Relaxed structures from a DFT study of Ga on Si's site next to Ga on Si's site in Si (Fd-3m)

They can include metastable forms, forms that only their symmetry keeps from distorting, and reference structures, such as a clean host or a free molecule. Many lattices were held, and may come from another functional. Learned potentials proposed many of the starting structures, and made any amorphous part.

A supercell with the defect (2 Ga and 214 Si atoms, charge -1, net moment 1 μB), relaxed in HSE06:
216
Lattice="16.3327 0 0 0 0 16.3327 0 -16.3327 0" pbc="T T T"
Si 0.681 -15.652 0.679
Si 11.573 -15.653 0.674
Si 6.132 -15.65 0.684
Si 3.405 -12.927 0.682
Si 8.849 -12.93 0.678
Si 14.292 -12.934 0.674
Si 0.681 -10.206 0.682
Si 6.125 -10.207 0.682
Si 11.569 -10.21 0.677
Si 3.402 -7.483 0.686
Si 8.846 -7.486 0.681
Si 14.289 -7.493 0.682
Si 0.68 -4.764 0.682
Si 6.122 -4.763 0.685
Si 11.567 -4.765 0.681
Si 3.403 -2.041 0.682
Si 8.845 -2.042 0.682
Si 14.292 -2.042 0.679
Si 4.766 -14.289 2.041
Si 10.211 -14.292 2.036
Si 15.652 -14.291 2.04
Si 2.044 -11.561 2.039
Si 7.487 -11.569 2.04
Si 12.931 -11.572 2.036
Si 4.763 -8.844 2.044
Si 10.208 -8.848 2.04
Si 15.651 -8.848 2.039
Si 2.041 -6.12 2.047
Si 7.483 -6.124 2.044
Si 12.928 -6.128 2.039
Si 4.76 -3.402 2.047
Si 10.201 -3.405 2.038
Si 15.652 -3.402 2.043
Si 2.041 -0.68 2.043
Si 7.488 -0.68 2.039
Si 12.93 -0.681 2.039
Si 14.292 -15.653 3.403
Si 3.404 -15.649 3.401
Si 8.843 -15.65 3.395
Si 0.681 -12.919 3.392
Si 6.124 -12.927 3.403
Si 11.569 -12.93 3.399
Si 3.402 -10.203 3.406
Si 8.846 -10.207 3.402
Si 14.289 -10.205 3.395
Si 0.678 -7.489 3.399
Si 6.121 -7.482 3.407
Si 11.566 -7.485 3.403
Si 3.394 -4.755 3.415
Si 8.842 -4.763 3.405
Si 14.287 -4.766 3.399
Si 0.678 -2.039 3.406
Si 6.129 -2.039 3.398
Si 11.557 -2.042 3.391
Si 2.04 -14.277 4.748
Si 12.914 -3.402 4.747
Si 7.486 -14.289 4.761
Si 12.929 -14.29 4.761
Si 4.763 -11.566 4.765
Si 10.208 -11.569 4.761
Si 15.651 -11.558 4.752
Si 2.041 -8.841 4.768
Si 7.483 -8.844 4.764
Si 12.928 -8.848 4.761
Si 4.758 -6.119 4.769
Si 10.204 -6.124 4.764
Si 15.651 -6.131 4.757
Si 2.032 -3.392 4.781
Si 7.48 -3.401 4.767
Si 4.772 -0.68 4.756
Si 10.196 -0.68 4.752
Si 15.651 -0.68 4.77
Si 11.552 -15.653 6.108
Si 0.688 -15.63 6.108
Si 6.126 -15.649 6.123
Si 3.403 -12.928 6.124
Si 8.845 -12.927 6.122
Si 14.293 -12.915 6.11
Si 0.68 -10.207 6.125
Si 6.121 -10.203 6.126
Si 11.566 -10.207 6.123
Si 3.393 -7.473 6.134
Si 8.842 -7.483 6.125
Si 14.287 -7.488 6.123
Si 0.654 -4.761 6.127
Si 6.113 -4.755 6.133
Si 11.567 -4.765 6.123
Si 3.403 -2.015 6.124
Si 8.845 -2.041 6.125
Si 14.266 -2.048 6.106
Si 4.779 -14.276 7.487
Si 10.205 -14.289 7.481
Si 15.645 -14.275 7.462
Si 2.04 -11.57 7.487
Si 7.488 -11.561 7.483
Si 12.928 -11.567 7.482
Si 4.759 -8.841 7.487
Si 10.201 -8.849 7.483
Si 15.652 -8.845 7.486
Si 2.031 -6.106 7.496
Si 7.48 -6.12 7.486
Si 12.915 -6.14 7.487
Si 4.746 -3.392 7.495
Si 10.209 -3.401 7.487
Si 15.59 -3.417 7.469
Si 7.484 -0.68 7.486
Si 12.911 -0.673 7.46
Si 2.061 -0.621 7.466
Si 8.848 -15.652 8.846
Si 3.42 -15.63 8.839
Si 14.274 -15.637 8.785
Si 0.681 -12.937 8.846
Si 6.135 -12.919 8.846
Si 11.562 -12.924 8.845
Si 3.402 -10.207 8.847
Si 8.845 -10.206 8.846
Si 14.292 -10.209 8.846
Si 0.678 -7.482 8.85
Si 6.128 -7.489 8.849
Si 11.558 -7.496 8.846
Si 8.845 -4.764 8.847
Si 14.268 -4.78 8.84
Ga 0.749 -2.107 8.778
Si 6.121 -2.039 8.85
Si 11.575 -2.042 8.846
Si 3.401 -4.761 8.873
Si 2.065 -14.275 10.214
Si 7.487 -14.291 10.207
Si 12.932 -14.294 10.181
Si 4.775 -11.558 10.208
Si 10.205 -11.566 10.205
Si 15.655 -11.572 10.205
Si 2.041 -8.845 10.208
Si 7.488 -8.848 10.209
Si 12.93 -8.848 10.207
Si 4.77 -6.131 10.209
Si 10.197 -6.135 10.208
Si 15.652 -6.118 10.208
Si 7.485 -3.402 10.208
Si 12.913 -3.425 10.215
Si 4.758 -0.68 10.209
Si 10.211 -0.683 10.205
Si 2.059 -3.418 10.27
Ga 15.583 -0.614 10.277
Si 6.124 -15.653 11.568
Si 11.587 -15.662 11.559
Si 0.743 -15.637 11.586
Si 3.418 -12.915 11.567
Si 8.853 -12.934 11.568
Si 14.302 -12.949 11.558
Si 0.681 -10.209 11.568
Si 6.132 -10.205 11.571
Si 11.574 -10.214 11.568
Si 3.404 -7.488 11.573
Si 8.845 -7.493 11.571
Si 14.293 -7.484 11.567
Si 0.687 -4.78 11.592
Si 6.128 -4.766 11.573
Si 11.554 -4.778 11.567
Si 14.271 -2.101 11.589
Si 3.422 -2.049 11.594
Si 8.849 -2.042 11.568
Si 4.766 -14.29 12.931
Si 10.22 -14.3 12.921
Si 15.679 -14.294 12.928
Si 2.045 -11.567 12.932
Si 7.491 -11.572 12.929
Si 12.94 -11.582 12.92
Si 10.212 -8.852 12.929
Si 4.767 -8.848 12.932
Si 15.653 -8.848 12.93
Si 2.04 -6.14 12.945
Si 7.488 -6.128 12.932
Si 12.929 -6.126 12.931
Si 4.781 -3.402 12.946
Si 10.206 -3.406 12.932
Si 15.645 -3.425 12.947
Si 2.067 -0.674 12.948
Si 7.488 -0.681 12.93
Si 12.93 -0.706 12.93
Si 3.419 -15.653 14.308
Si 8.853 -15.653 14.287
Si 14.301 -15.662 14.273
Si 0.682 -12.924 14.297
Si 6.128 -12.93 14.291
Si 11.575 -12.936 14.285
Si 3.405 -10.207 14.294
Si 8.85 -10.21 14.291
Si 14.292 -10.214 14.286
Si 0.681 -7.497 14.302
Si 6.125 -7.486 14.294
Si 11.57 -7.489 14.29
Si 3.404 -4.765 14.293
Si 8.846 -4.765 14.293
Si 14.293 -4.778 14.306
Si 0.682 -2.042 14.285
Si 6.137 -2.042 14.303
Si 11.561 -2.042 14.299
Si 7.491 -14.292 15.649
Si 12.939 -14.3 15.64
Si 10.212 -11.573 15.648
Si 12.931 -8.852 15.648
Si 15.655 -0.683 15.649
Si 2.046 -14.289 15.655
Si 4.766 -11.569 15.652
Si 15.655 -11.566 15.655
Si 2.044 -8.85 15.659
Si 7.487 -8.848 15.652
Si 4.764 -6.124 15.656
Si 10.209 -6.127 15.651
Si 15.652 -6.135 15.663
Si 2.041 -3.401 15.651
Si 7.49 -3.405 15.659
Si 12.928 -3.406 15.654
Si 4.776 -0.68 15.664
Si 10.204 -0.683 15.656
